Relaxed surfaces of NiWO4 (P2/c)

Miller indices refer to the conventional cell with roughly a = 4.6 Å, b = 5.7 Å, c = 4.9 Å, beta = 90.0°. A slab's termination, or an adsorbate's site, needn't be the most stable one. Unless it was free, the lattice is the bulk crystal's, which may come from another functional.

A (010) slab with OH added as an adsorbate (1 H, 8 Ni, 33 O and 8 W atoms, net moment 1 μB), relaxed in r2SCAN with the first 30 atoms held:
50
Lattice="4.9005 0 0 -0.0272 9.16 0 0 0 24.6796" pbc="T T F"
O 4.558 1.164 6.119
O 2.779 3.416 6.119
O 4.544 5.744 6.119
O 2.766 7.996 6.119
Ni 1.225 0 6.504
Ni 1.212 4.58 6.504
W 3.669 2.29 7.179
W 3.655 6.87 7.179
O 2.132 1.252 7.655
O 0.304 3.328 7.655
O 2.119 5.832 7.655
O 0.291 7.908 7.655
O 4.568 1.288 8.867
O 2.769 3.292 8.867
O 4.555 5.868 8.867
O 2.756 7.872 8.867
W 1.218 2.29 9.295
W 1.205 6.87 9.295
Ni 3.675 0 10.19
Ni 3.662 4.58 10.19
O 1.98 1.102 10.411
O 0.457 3.478 10.411
O 1.966 5.682 10.411
O 0.443 8.058 10.411
O 4.43 1.102 11.768
O 2.907 3.478 11.768
O 4.417 5.682 11.768
O 2.893 8.058 11.768
Ni 1.225 0 11.99
Ni 1.212 4.58 11.99
W 3.637 2.271 12.883
W 3.688 6.886 12.888
O 2.087 1.286 13.293
O 0.294 3.283 13.306
O 2.132 5.875 13.306
O 0.337 7.872 13.304
O 4.512 1.254 14.539
O 2.729 3.328 14.525
O 4.597 5.812 14.51
O 2.809 7.905 14.584
W 1.171 2.327 14.988
W 1.251 6.819 14.993
Ni 3.667 4.572 15.678
Ni 3.666 0.044 15.759
O 1.975 1.141 16.004
O 0.395 7.946 16.035
O 0.305 3.436 16.075
O 2.119 5.705 16.072
O 3.981 0.435 17.473
H 4.84 0.059 17.719

A (010) slab (8 Ni, 32 O and 8 W atoms), relaxed in r2SCAN+rVV10+U:
48
Lattice="4.9052 0 0 -0.0205 9.181 0 0 0 24.6748" pbc="T T F"
O 4.556 1.17 7.366
O 2.791 3.42 7.366
O 4.546 5.761 7.366
O 2.781 8.011 7.366
Ni 1.226 0 7.757
Ni 1.216 4.59 7.757
W 3.674 2.295 8.432
W 3.664 6.886 8.432
O 2.138 1.259 8.912
O 0.304 3.332 8.912
O 2.128 5.849 8.912
O 0.294 7.922 8.912
O 4.576 1.292 10.109
O 2.771 3.298 10.109
O 4.566 5.883 10.109
O 2.761 7.889 10.109
W 1.221 2.295 10.544
W 1.211 6.886 10.544
Ni 3.679 0 11.429
Ni 3.669 4.59 11.429
O 1.979 1.11 11.66
O 0.463 3.481 11.66
O 1.969 5.7 11.66
O 0.453 8.071 11.66
O 4.432 1.11 13.015
O 2.916 3.481 13.015
O 4.422 5.7 13.015
O 2.906 8.071 13.015
Ni 1.226 0 13.246
Ni 1.216 4.59 13.246
W 3.674 2.295 14.131
W 3.664 6.886 14.131
O 2.124 1.292 14.565
O 0.318 3.298 14.565
O 2.114 5.883 14.565
O 0.309 7.889 14.565
O 4.591 1.259 15.763
O 2.756 3.332 15.763
O 4.581 5.849 15.763
O 2.746 7.922 15.763
W 1.221 2.295 16.243
W 1.211 6.886 16.243
Ni 3.679 0 16.918
Ni 3.669 4.59 16.918
O 2.104 1.17 17.309
O 0.338 3.42 17.309
O 2.094 5.761 17.309
O 0.328 8.011 17.309

A (11-1) slab (16 Ni, 64 O and 16 W atoms), relaxed in r2SCAN+rVV10+U:
96
Lattice="7.4863 0 0 1.0449 11.8087 0 0 0 25.6681" pbc="T T F"
O 4.682 0.037 7.508
O 3.444 2.263 7.459
O 1.461 5.942 7.508
O 7.71 8.167 7.459
O 0.789 2.909 7.714
O 5.055 8.813 7.714
Ni 7.343 4.582 8.208
Ni 4.123 10.486 8.208
O 1.775 0.232 8.285
O 5.65 3.325 8.267
O 6.04 6.136 8.285
O 2.429 9.23 8.267
W 5.132 1.486 8.444
W 1.911 7.39 8.444
W 2.044 2.041 8.566
W 6.309 7.945 8.566
Ni 4.452 4.906 8.821
Ni 1.232 10.81 8.821
O 6.684 0.79 9.12
O 3.463 6.694 9.12
O 2.804 3.851 9.404
O 7.069 9.755 9.404
O 3.976 1.397 9.806
O 0.755 7.301 9.806
O 7.754 4.526 10.218
O 4.534 10.43 10.218
O 1.419 2.114 10.415
O 5.685 8.019 10.415
O 5.12 5.11 10.697
O 1.899 11.015 10.697
Ni 7.368 0.962 11.084
Ni 4.147 6.867 11.084
W 2.094 3.927 11.169
W 6.36 9.831 11.169
O 6.089 2.543 11.296
O 2.868 8.447 11.296
O 2.463 5.673 11.452
O 6.728 11.578 11.452
W 6.457 4.282 11.584
W 3.236 10.186 11.584
Ni 4.423 1.355 11.735
Ni 1.202 7.259 11.735
O 3.44 3.121 12.045
O 7.705 9.025 12.045
O 2.827 0.252 12.333
O 7.092 6.157 12.333
O 0.761 3.736 12.522
O 5.027 9.64 12.522
O 0.297 0.925 13.146
O 4.562 6.829 13.146
O 5.718 4.409 13.335
O 2.497 10.313 13.335
O 5.105 1.54 13.623
O 1.884 7.444 13.623
Ni 4.122 3.306 13.933
Ni 0.901 9.21 13.933
W 2.088 0.379 14.084
W 6.354 6.283 14.084
O 2.861 4.892 14.216
O 7.127 10.796 14.216
O 2.456 2.118 14.372
O 6.722 8.023 14.372
W 6.451 0.734 14.499
W 3.23 6.639 14.499
Ni 1.177 3.699 14.584
Ni 5.442 9.603 14.584
O 7.691 5.455 14.971
O 4.47 11.359 14.971
O 7.125 2.546 15.253
O 3.905 8.451 15.254
O 0.79 0.135 15.45
O 5.056 6.04 15.45
O 4.569 3.264 15.862
O 1.348 9.169 15.862
O 5.741 0.81 16.264
O 2.52 6.714 16.264
O 1.861 3.871 16.548
O 6.126 9.776 16.548
Ni 0.872 5.66 16.848
Ni 5.137 11.564 16.847
W 6.501 2.62 17.102
W 3.28 8.524 17.102
W 3.412 3.175 17.224
W 7.678 9.079 17.225
O 2.895 1.336 17.401
O 6.77 4.429 17.383
O 7.16 7.24 17.401
O 3.549 10.333 17.383
Ni 1.201 0.079 17.46
Ni 5.467 5.983 17.46
O 0.269 1.752 17.954
O 4.535 7.657 17.954
O 5.1 2.398 18.209
O 3.863 4.623 18.16
O 1.879 8.302 18.209
O 8.128 10.528 18.16

A (110) slab (12 Ni, 48 O and 12 W atoms), relaxed in r2SCAN+rVV10+U:
72
Lattice="4.9052 0 0 -0.0205 14.568 0 0 0 26.4044" pbc="T T F"
O 3.007 5.461 7.266
O 2.997 12.745 7.266
O 0.312 6.683 8.479
O 0.301 13.967 8.478
W 3.696 5.712 8.791
W 3.686 12.996 8.791
O 4.423 4.007 9.133
O 4.413 11.291 9.133
O 2.86 0.331 9.183
O 2.85 7.615 9.183
Ni 3.755 2.079 9.298
Ni 3.744 9.363 9.298
O 0.623 1.664 9.968
O 2.102 5.404 9.961
O 0.613 8.948 9.968
O 2.092 12.688 9.961
Ni 1.168 3.641 10.251
W 1.227 7.205 10.251
Ni 1.158 10.925 10.251
W 1.217 14.489 10.251
O 2.908 2.771 10.938
O 4.618 6.373 10.89
O 2.898 10.055 10.938
O 4.608 13.657 10.89
O 2.009 0.158 11.882
O 1.999 7.442 11.882
O 0.337 3.809 12.054
O 0.327 11.093 12.054
W 3.668 2.835 12.586
W 3.658 10.119 12.585
O 4.443 1.236 12.741
Ni 3.663 6.603 12.656
O 4.433 8.52 12.741
Ni 3.653 13.886 12.656
O 2.772 4.762 12.797
O 2.761 12.046 12.797
O 2.123 2.522 13.608
O 2.113 9.806 13.608
Ni 1.232 0.682 13.749
O 0.452 6.048 13.664
Ni 1.221 7.965 13.748
O 0.442 13.332 13.664
W 1.227 4.449 13.819
W 1.216 11.733 13.819
O 4.558 3.475 14.35
O 4.548 10.759 14.35
O 2.886 7.126 14.523
O 2.876 14.41 14.523
O 0.277 0.911 15.515
O 1.987 4.513 15.466
O 0.266 8.195 15.515
O 1.976 11.797 15.466
W 3.668 0.079 16.154
Ni 3.727 3.643 16.153
W 3.658 7.363 16.154
Ni 3.717 10.927 16.153
O 2.793 1.88 16.443
O 4.272 5.62 16.437
O 2.782 9.164 16.443
O 4.262 12.904 16.437
Ni 1.14 5.205 17.106
Ni 1.13 12.489 17.106
O 2.035 6.953 17.222
O 2.024 14.237 17.222
O 0.472 3.277 17.271
O 0.462 10.561 17.271
W 1.199 1.571 17.613
W 1.188 8.855 17.613
O 4.583 0.601 17.926
O 4.573 7.885 17.926
O 1.888 1.823 19.139
O 1.878 9.107 19.139

A (120) slab (12 Ni, 48 O and 12 W atoms), relaxed in r2SCAN+rVV10+U:
72
Lattice="4.9052 0 0 -0.0205 10.783 0 0 0 31.6639" pbc="T T F"
O 3.111 7.221 7.229
O 4.622 5.38 8.615
W 3.785 6.97 8.765
O 0.371 8.083 8.844
Ni 1.236 4.63 9.483
O 2.773 3.36 9.765
O 2.191 6.306 9.777
O 2.884 8.641 9.779
Ni 3.775 10.169 10.469
W 1.27 7.884 10.619
O 4.38 1.287 10.849
O 4.67 6.881 10.964
O 0.639 9.613 11.019
O 0.301 3.956 11.106
W 3.634 2.92 11.234
Ni 1.197 0.491 11.926
O 2.098 2.23 12.187
O 2.768 4.585 12.175
O 2.038 7.511 12.25
O 2.936 10.272 12.255
Ni 3.684 6.404 12.623
W 1.21 3.927 13.071
O 4.564 2.857 13.214
O 0.474 5.536 13.385
O 4.443 8.198 13.45
O 0.329 0.084 13.652
W 3.655 9.75 13.841
Ni 1.243 7.325 14.118
O 1.971 3.527 14.649
O 2.93 6.278 14.558
O 2.769 0.719 14.661
O 2.091 9.125 14.676
Ni 3.678 2.496 15.051
W 1.218 0.089 15.538
O 4.531 9.781 15.72
O 4.448 4.254 15.79
O 0.457 1.678 15.874
O 0.353 6.934 15.944
W 3.688 5.844 16.126
Ni 1.228 3.437 16.613
O 2.934 2.405 17.015
O 2.136 5.213 17.003
O 2.793 7.59 16.988
O 1.954 10.437 17.106
Ni 3.641 9.39 17.546
W 1.23 6.966 17.823
O 4.576 5.848 18.012
O 0.442 8.518 18.214
O 4.432 0.396 18.279
O 0.342 3.075 18.45
W 3.695 2.005 18.593
Ni 1.201 10.311 19.041
O 1.949 6.443 19.409
O 2.847 9.204 19.414
O 2.138 1.347 19.489
O 2.807 3.703 19.477
Ni 3.708 5.442 19.738
W 1.272 3.012 20.43
O 4.604 1.976 20.558
O 4.245 7.102 20.645
O 0.214 9.834 20.7
O 0.525 4.645 20.815
W 3.614 8.831 21.045
Ni 1.11 6.546 21.195
O 2.133 2.573 21.899
O 2.001 8.074 21.885
O 2.694 10.41 21.887
Ni 3.669 1.302 22.181
O 4.513 8.632 22.82
W 1.1 9.745 22.899
O 0.283 0.552 23.049
O 1.774 9.494 24.434

A (100) slab (8 Ni, 32 O and 8 W atoms), relaxed in r2SCAN+rVV10+U:
48
Lattice="4.9052 0 0 0 5.6554 0 0 0 33.1019" pbc="T T F"
Ni 3.803 4.604 7.827
O 3.044 0.56 8.358
O 0.635 4.82 8.417
O 0.271 2.226 8.644
O 2.774 3.288 8.615
W 3.699 1.698 9.552
W 1.213 3.756 9.762
O 2.102 2.15 10.615
O 4.566 3.439 10.714
O 4.458 0.66 10.829
O 2.029 4.934 10.848
Ni 1.242 0.877 11.944
Ni 3.699 4.77 11.983
O 2.939 0.69 13.068
O 0.499 4.965 13.077
O 0.359 2.214 13.24
O 2.811 3.432 13.246
W 3.706 1.806 14.25
W 1.253 3.842 14.264
O 2.143 2.217 15.268
O 4.596 3.433 15.269
O 4.462 0.686 15.438
O 2.012 4.966 15.444
Ni 1.256 0.894 16.549
Ni 3.711 4.761 16.553
O 2.955 0.69 17.658
O 0.505 4.969 17.664
O 0.371 2.223 17.833
O 2.823 3.438 17.834
W 3.714 1.814 18.838
W 1.261 3.849 18.852
O 2.156 2.223 19.856
O 4.607 3.441 19.862
O 4.468 0.69 20.025
O 2.027 4.966 20.034
Ni 1.267 0.886 21.119
Ni 3.725 4.778 21.158
O 2.937 0.721 22.254
O 0.509 4.996 22.273
O 0.401 2.216 22.388
O 2.865 3.505 22.487
W 3.754 1.9 23.34
W 1.268 3.958 23.55
O 2.192 2.367 24.487
O 4.696 3.429 24.458
O 4.332 0.835 24.685
O 1.923 5.095 24.744
Ni 1.164 1.052 25.275

A (010) slab (12 Ni, 48 O and 12 W atoms), relaxed in r2SCAN+rVV10+U with the first 36 atoms held:
72
Lattice="4.9052 0 0 -0.0205 9.181 0 0 0 30.3302" pbc="T T F"
Ni 3.679 0 11.443
Ni 3.669 4.59 11.443
O 1.98 1.111 11.649
O 0.462 3.48 11.649
O 1.97 5.701 11.649
O 0.452 8.07 11.649
O 4.433 1.111 13.025
O 2.915 3.48 13.025
O 4.422 5.701 13.025
O 2.905 8.07 13.025
Ni 1.226 0 13.232
Ni 1.216 4.59 13.232
W 3.674 2.295 14.146
W 3.663 6.886 14.146
O 2.113 1.283 14.557
O 0.329 3.307 14.557
O 2.103 5.874 14.557
O 0.319 7.898 14.557
O 4.566 1.283 15.774
O 2.781 3.307 15.774
O 4.556 5.874 15.774
O 2.771 7.898 15.774
W 1.221 2.295 16.184
W 1.211 6.886 16.184
Ni 3.679 0 17.099
Ni 3.669 4.59 17.099
O 1.98 1.111 17.305
O 0.462 3.48 17.305
O 1.97 5.701 17.305
O 0.452 8.07 17.305
O 4.433 1.111 18.681
O 2.915 3.48 18.681
O 4.422 5.701 18.681
O 2.905 8.07 18.681
Ni 1.226 0 18.887
Ni 1.216 4.59 18.887
O 4.556 1.17 7.363
O 2.791 3.42 7.363
O 4.546 5.76 7.363
O 2.781 8.011 7.363
Ni 1.226 0 7.751
Ni 1.216 4.59 7.751
W 3.674 2.295 8.429
W 3.664 6.886 8.429
O 2.137 1.259 8.905
O 0.305 3.331 8.905
O 2.127 5.85 8.905
O 0.295 7.922 8.905
O 4.574 1.291 10.107
O 2.773 3.299 10.107
O 4.564 5.882 10.107
O 2.763 7.89 10.107
W 1.221 2.295 10.533
W 1.211 6.886 10.533
W 3.674 2.295 19.797
W 3.664 6.886 19.797
O 2.122 1.291 20.223
O 0.321 3.299 20.223
O 2.112 5.882 20.223
O 0.31 7.89 20.223
O 4.59 1.259 21.425
O 2.758 3.331 21.425
O 4.58 5.85 21.425
O 2.747 7.922 21.425
W 1.221 2.295 21.901
W 1.211 6.886 21.901
Ni 3.679 0 22.58
Ni 3.669 4.59 22.58
O 2.104 1.17 22.967
O 0.339 3.42 22.967
O 2.093 5.76 22.967
O 0.329 8.011 22.967
